Relaxed point defects in CaZr4O9 (C2/m)

Each is one defect in a periodic cell, named by the atoms that it adds and removes. Nearby atoms may have rearranged, and its site needn't be the most stable one. Unless it was free, the lattice is the bulk crystal's, which may come from another functional.

N in place of one O atom (Ca8NO71Zr32, atomic moments summing to 0.7 μB), loosely relaxed in r2SCAN:
112
Lattice="-0.2296 -6.9457 6.1292 0.2296 -6.9457 -6.1292 16.3404 -5.2093 -0.0392" pbc="T T T"
Zr 9.793 -10.453 -5.478
N 2.263 -7.015 -5.402
O 12.96 -10.468 -5.112
O 5.704 -8.709 -5.098
Zr 3.635 -8.693 -4.89
O 10.562 -8.716 -4.711
O 15.722 -12.252 -4.445
Zr 13.694 -12.209 -4.246
Zr 6.412 -10.465 -3.666
Zr 6.392 -6.983 -3.666
O 4.342 -10.473 -3.589
O 4.318 -7.001 -3.585
O 9.39 -10.453 -3.28
O 2.31 -8.788 -3.262
O 9.396 -6.975 -3.272
O 2.365 -5.237 -3.224
Ca 0.15 -5.245 -3.105
Ca 16.409 -13.934 -3.02
O 14.199 -13.961 -2.855
O 7.19 -12.19 -2.888
O 7.162 -8.724 -2.894
O 14.267 -10.452 -2.795
O 12.219 -12.177 -2.558
O 12.226 -8.736 -2.571
Zr 10.151 -12.195 -2.506
Zr 10.166 -8.715 -2.511
Zr 2.857 -10.516 -1.875
Zr 2.871 -3.526 -1.872
Zr 2.839 -7.002 -1.825
O 0.806 -10.536 -1.628
O 0.783 -7.038 -1.589
O 0.818 -3.547 -1.633
O 6.008 -13.931 -1.467
O 6.006 -6.986 -1.454
O 5.988 -10.476 -1.45
Zr 12.945 -13.92 -1.2
Zr 12.881 -10.42 -1.228
Zr 12.967 -6.964 -1.195
O 10.866 -13.928 -1.078
O 10.826 -10.45 -1.076
O 10.879 -6.979 -1.076
O 3.471 -12.327 -0.967
O 3.636 -8.762 -1.038
O 3.647 -5.234 -1.021
O 8.854 -15.66 -0.765
O 8.849 -12.205 -0.76
O 8.846 -8.714 -0.768
O 8.851 -5.243 -0.776
Zr 6.78 -12.203 -0.672
Zr 6.79 -8.728 -0.706
Zr 6.783 -5.241 -0.696
O 13.886 -15.653 -0.465
O 13.919 -12.148 -0.501
O 13.88 -8.724 -0.471
O 13.978 -5.204 -0.508
Ca 15.931 -10.968 -0.187
Ca 16.196 -18.037 -0.096
Ca 0.353 -9.263 0.168
Ca 0.42 -2.264 0.178
O 2.502 -6.995 0.414
O 2.42 -10.427 0.457
O 2.439 -3.482 0.461
Zr 9.573 -6.984 0.643
O 7.486 -13.922 0.735
Zr 9.566 -13.925 0.651
O 7.488 -10.478 0.731
Zr 9.556 -10.461 0.662
O 7.499 -6.972 0.721
O 7.49 -3.506 0.721
O 12.712 -13.923 0.995
O 5.433 -12.204 1.033
O 12.719 -10.464 1.003
O 5.524 -8.732 1.033
O 12.719 -6.966 0.989
O 5.493 -5.239 1.039
Zr 3.476 -8.72 1.145
Zr 3.423 -5.228 1.134
Zr 3.335 -12.207 1.202
O 10.348 -12.192 1.422
O 10.332 -8.72 1.417
O 10.328 -5.248 1.421
O 15.561 -15.72 1.599
O 15.53 -12.25 1.608
O 15.563 -8.759 1.576
Zr 13.496 -15.673 1.825
Zr 13.496 -8.721 1.822
Zr 13.46 -12.211 1.863
Zr 6.17 -10.458 2.465
O 4.1 -10.424 2.537
O 4.135 -7.004 2.484
Zr 6.228 -6.984 2.462
O 2.067 -8.732 2.718
O 2.13 -5.253 2.779
O 9.172 -10.46 2.859
O 9.151 -6.988 2.854
Ca -0.099 -5.24 3.009
Ca 16.172 -13.943 3.093
O 6.922 -12.19 3.238
O 6.951 -8.73 3.24
O 13.975 -13.955 3.26
O 14.023 -10.448 3.279
Zr 9.952 -12.192 3.631
O 12.018 -12.186 3.574
Zr 9.946 -8.719 3.626
O 12.002 -8.728 3.561
Zr 2.623 -7.012 4.035
O 0.6 -7.035 4.428
O 5.747 -10.442 4.68
Zr 12.712 -10.428 4.912
O 10.636 -10.455 5.062
O 3.25 -8.623 5.14
Zr 6.562 -8.717 5.444

N in place of one O atom (Ca8NO71Zr32, charge +2, atomic moments summing to 0.7 μB), loosely relaxed in r2SCAN:
112
Lattice="-0.2296 -6.9457 6.1292 0.2296 -6.9457 -6.1292 16.3404 -5.2093 -0.0392" pbc="T T T"
Zr 9.82 -10.382 -5.477
N 2.163 -6.74 -5.2
O 12.962 -10.366 -5.124
O 5.723 -8.628 -5.053
Zr 3.692 -8.678 -4.812
O 10.581 -8.642 -4.694
O 15.669 -12.077 -4.468
Zr 13.649 -12.099 -4.248
O 1.889 -5.823 -4.209
Zr 6.457 -10.374 -3.664
O 4.362 -10.352 -3.591
Zr 6.432 -6.898 -3.641
O 4.305 -6.831 -3.633
O 9.381 -10.379 -3.279
O 9.386 -6.898 -3.261
O 2.413 -8.656 -3.188
Ca 0.162 -8.632 -3.159
Ca 16.391 -10.413 -3.088
O 7.197 -12.122 -2.915
O 7.175 -8.633 -2.868
O 14.277 -13.853 -2.782
O 14.226 -10.34 -2.832
O 12.245 -8.623 -2.552
Zr 10.153 -12.116 -2.507
O 12.23 -12.117 -2.538
Zr 10.166 -8.639 -2.499
Zr 2.884 -10.382 -1.886
Zr 2.877 -7.036 -1.767
O 0.851 -10.322 -1.691
O 0.932 -3.443 -1.741
Zr 2.938 -3.196 -1.708
O 0.835 -6.863 -1.646
O 6.032 -13.856 -1.462
O 6.027 -10.402 -1.457
O 5.965 -6.899 -1.445
Zr 12.902 -13.879 -1.204
Zr 12.917 -10.389 -1.209
Zr 12.934 -6.943 -1.227
O 3.426 -5.143 -1.235
O 10.848 -13.863 -1.074
O 10.855 -10.368 -1.078
O 10.866 -6.91 -1.067
O 3.6 -12.192 -0.988
O 3.719 -8.722 -0.98
O 8.869 -15.605 -0.757
O 8.871 -12.118 -0.756
O 8.846 -8.635 -0.757
O 8.861 -5.166 -0.755
Zr 6.836 -12.121 -0.698
Zr 6.789 -8.65 -0.683
Zr 6.796 -5.153 -0.695
O 13.934 -15.579 -0.458
O 13.957 -12.119 -0.508
O 14.009 -8.671 -0.52
O 13.94 -5.202 -0.499
Ca 15.939 -13.311 -0.228
Ca 16.091 -9.778 -0.155
Ca 16.024 -6.213 -0.168
Ca 0.279 -11.524 0.088
O 2.545 -6.962 0.413
O 2.54 -3.415 0.444
O 2.419 -10.426 0.454
O 7.503 -13.868 0.741
Zr 9.579 -13.853 0.674
O 7.504 -10.369 0.747
Zr 9.572 -10.374 0.67
O 7.473 -6.905 0.718
Zr 9.566 -6.908 0.652
O 7.496 -3.43 0.712
O 12.761 -13.825 1.012
O 5.562 -12.103 1.04
O 12.754 -10.356 0.993
O 12.756 -6.925 0.998
O 5.459 -5.136 0.987
Zr 3.547 -12.092 1.094
O 5.482 -8.715 1.086
Zr 3.431 -5.186 1.089
Zr 3.445 -8.695 1.173
O 10.361 -12.115 1.43
O 10.35 -8.637 1.431
O 10.365 -5.179 1.429
O 15.584 -15.529 1.607
O 15.567 -12.055 1.59
O 15.558 -8.582 1.607
Zr 13.512 -15.568 1.842
Zr 13.486 -12.076 1.886
Zr 13.486 -8.621 1.896
O 4.017 -10.496 2.547
Zr 6.174 -10.38 2.486
O 4.155 -6.897 2.47
Zr 6.244 -6.923 2.469
O 2.162 -5.132 2.761
O 9.181 -10.386 2.868
O 2.21 -8.614 2.889
O 9.138 -6.911 2.855
Ca -0.049 -8.635 2.992
Ca -0.106 -5.141 3.041
O 14.078 -13.83 3.314
O 6.93 -12.095 3.277
O 14.021 -10.363 3.284
O 6.962 -8.668 3.261
Zr 9.965 -12.116 3.637
O 12.036 -12.133 3.574
Zr 9.942 -8.645 3.63
O 12.023 -8.628 3.581
Zr 2.673 -6.827 4.011
O 0.656 -6.788 4.487
O 5.661 -10.342 4.7
Zr 12.745 -10.388 4.945
O 10.666 -10.386 5.06
O 3.209 -8.34 5.335
Zr 6.588 -8.637 5.46

One interstitial K atom (Ca8KO72Zr32, charge +1), loosely relaxed in r2SCAN:
113
Lattice="-0.2296 -6.9457 6.1292 0.2296 -6.9457 -6.1292 16.3404 -5.2093 -0.0392" pbc="T T T"
Zr 9.771 -10.387 -5.441
O 12.812 -10.489 -5.067
O 5.711 -8.666 -5.089
Zr 3.642 -8.706 -5.005
O 10.601 -8.656 -4.684
O 15.673 -12.189 -4.457
Zr 13.634 -12.086 -4.213
Zr 6.419 -10.391 -3.66
O 4.355 -10.426 -3.623
O 4.4 -6.856 -3.608
Zr 6.454 -6.92 -3.65
O 2.34 -5.159 -3.414
O 2.454 -8.602 -3.313
O 9.38 -6.934 -3.25
O 9.403 -10.383 -3.239
Ca 16.403 -10.395 -3.106
Ca 0.257 -8.591 -3.124
O 7.199 -12.11 -2.88
O 7.195 -8.667 -2.883
O 14.177 -10.352 -2.844
O 12.242 -12.185 -2.533
Zr 10.138 -12.132 -2.491
Zr 10.131 -8.654 -2.47
O 12.208 -8.613 -2.514
O 14.398 -14.076 -2.418
Zr 2.975 -6.873 -1.951
Zr 2.869 -3.47 -1.981
Zr 3.009 -10.36 -1.862
O 0.963 -10.301 -1.676
O 0.885 -6.822 -1.671
O 0.785 -3.443 -1.714
O 5.965 -10.388 -1.453
O 6.016 -6.919 -1.456
O 6.031 -13.86 -1.446
Zr 12.867 -6.956 -1.197
O 10.755 -13.824 -1.07
Zr 12.772 -13.749 -1.102
O 3.663 -12.166 -1.064
Zr 12.982 -10.328 -1.123
O 3.656 -5.145 -1.064
O 10.924 -10.381 -1.02
O 3.713 -8.586 -1.037
O 10.845 -6.895 -1.038
Ca 15.288 -15.579 -0.941
O 8.853 -12.084 -0.759
O 8.854 -8.657 -0.764
O 8.855 -15.604 -0.716
Zr 6.801 -12.111 -0.699
Zr 6.786 -8.659 -0.69
Zr 6.786 -5.191 -0.677
O 8.84 -5.199 -0.735
O 13.968 -8.595 -0.494
O 13.794 -12.082 -0.375
O 13.827 -5.255 -0.427
O 13.274 -15.596 -0.273
Ca 15.803 -6.504 -0.205
Ca 0.292 -4.542 0.136
Ca 0.524 -7.916 0.191
K 0.644 -12.246 0.305
O 2.605 -13.907 0.4
O 2.639 -10.379 0.394
O 2.485 -6.916 0.451
O 2.376 -3.511 0.473
O 7.501 -13.867 0.738
Zr 9.544 -13.872 0.69
O 7.498 -10.378 0.709
Zr 9.549 -10.385 0.658
O 7.484 -6.924 0.729
Zr 9.529 -6.908 0.677
O 7.495 -3.447 0.759
O 5.567 -12.111 1.05
O 12.584 -13.751 1.11
Zr 3.546 -12.14 1.145
O 5.564 -8.664 1.072
O 5.507 -5.195 1.052
O 12.824 -10.318 1.182
Zr 3.531 -8.679 1.175
O 12.781 -6.955 1.175
Zr 3.455 -5.204 1.199
O 15.356 -15.515 1.415
O 10.289 -8.646 1.435
O 10.294 -12.118 1.45
O 10.326 -5.184 1.451
O 15.562 -12.056 1.628
O 15.574 -8.582 1.67
Zr 13.309 -15.594 1.87
Zr 13.489 -12.136 1.873
Zr 13.517 -8.626 2.054
O 4.174 -10.392 2.537
Zr 6.262 -10.388 2.494
O 4.154 -6.952 2.535
Zr 6.222 -6.92 2.493
O 2.088 -8.679 2.692
O 2.137 -5.243 2.807
O 9.103 -10.386 2.853
O 9.122 -6.899 2.863
Ca 16.209 -13.961 2.964
Ca -0.029 -5.291 3.129
O 14.001 -13.805 3.335
O 7.004 -12.143 3.251
O 7.004 -8.644 3.266
Zr 9.871 -12.111 3.624
O 11.988 -12.068 3.574
O 11.925 -8.653 3.574
Zr 9.877 -8.648 3.62
O 14.16 -10.151 3.695
Zr 2.663 -6.977 4.243
O 0.596 -7.065 4.483
O 5.837 -10.394 4.674
Zr 12.543 -10.499 4.999
O 10.523 -10.426 5.046
O 3.415 -8.743 5.026
Zr 6.564 -8.652 5.457
